Relaxed crystal structures

SrMnO3 (P63/mmc), relaxed in PBE:
{"group": "P6_3/mmc", "cell": {"a": 5.483, "c": 9.107}, "sites": [["Sr", "2a", 0, 0, 0], ["Sr", "2c", "1/3", "2/3", 0.25], ["Mn", "4f", "1/3", "2/3", 0.6131], ["O", "6g", 0.5, 0, 0], ["O", "6h", 0.8191, 0.6382, 0.25]]}

CeMnO3 (Pnma), relaxed in PBE:
{"group": "Pbnm", "cell": {"a": 5.393, "b": 5.973, "c": 7.602}, "sites": [["Ce", "4c", 0.9791, 0.086, 0.25], ["Mn", "4b", 0.5, 0, 0], ["O", "4c", 0.105, 0.4715, 0.25], ["O", "8d", 0.7008, 0.3252, 0.0524]]}

MnTi2O5 (Cmcm), relaxed in PBE:
{"group": "Cmcm", "cell": {"a": 3.744, "b": 9.909, "c": 10.286}, "sites": [["Mn", "4c", 0, 0.1892, 0.25], ["Ti", "8f", 0, 0.1323, 0.567], ["O", "4c", 0, 0.7915, 0.25], ["O", "8f", 0, 0.0462, 0.111], ["O", "8f", 0, 0.3142, 0.0596]]}

Mn2Hf3O8 (C2/m), relaxed in PBE:
{"group": "C2/m", "cell": {"a": 11.116, "b": 6.412, "c": 5.549, "beta": 115.08}, "sites": [["Mn", "4i", 0.4142, 0, 0.6437], ["Hf", "2a", 0, 0, 0], ["Hf", "4e", 0.25, 0.25, 0], ["O", "4i", 0.1269, 0, 0.8012], ["O", "4i", 0.3722, 0, 0.2405], ["O", "8j", 0.1314, 0.2417, 0.2062]]}

HfO2 (P-3m1), no spin, relaxed in PBE:
{"group": "P-3m1", "cell": {"a": 3.252, "c": 5.722}, "sites": [["Hf", "1a", 0, 0, 0], ["O", "2d", "1/3", "2/3", 0.1695]]}

Y5Mn2O12 (C2/m), relaxed in PBE:
{"group": "C2/m", "cell": {"a": 12.229, "b": 5.748, "c": 7.222, "beta": 107.17}, "sites": [["Y", "4i", 0.1948, 0, 0.3574], ["Y", "4i", 0.192, 0, 0.8337], ["Y", "2d", 0, 0.5, 0.5], ["Mn", "4g", 0, 0.257, 0], ["O", "8j", 0.159, 0.2393, 0.079], ["O", "8j", 0.3474, 0.2494, 0.4241], ["O", "4i", -0.0001, 0, 0.1777], ["O", "4i", 0.5004, 0, 0.1736]]}

Lu5Mn2O12 (C2/m), relaxed in PBE:
{"group": "C2/m", "cell": {"a": 12.062, "b": 5.659, "c": 7.101, "beta": 107.14}, "sites": [["Lu", "4i", 0.1957, 0, 0.3582], ["Lu", "4i", 0.191, 0, 0.8316], ["Lu", "2d", 0, 0.5, 0.5], ["Mn", "4g", 0, 0.2588, 0], ["O", "8j", 0.1609, 0.2391, 0.0807], ["O", "8j", 0.3478, 0.2501, 0.4253], ["O", "4i", 0, 0, 0.1818], ["O", "4i", 0.5001, 0, 0.1803]]}

MnHf2O6 (P42/mnm), relaxed in PBE:
{"group": "P4_2/mnm", "cell": {"a": 4.741, "c": 9.357}, "sites": [["Mn", "2a", 0, 0, 0], ["Hf", "4e", 0, 0, 0.3327], ["O", "4f", 0.2907, 0.2907, 0], ["O", "8j", 0.3116, 0.3116, 0.3448]]}
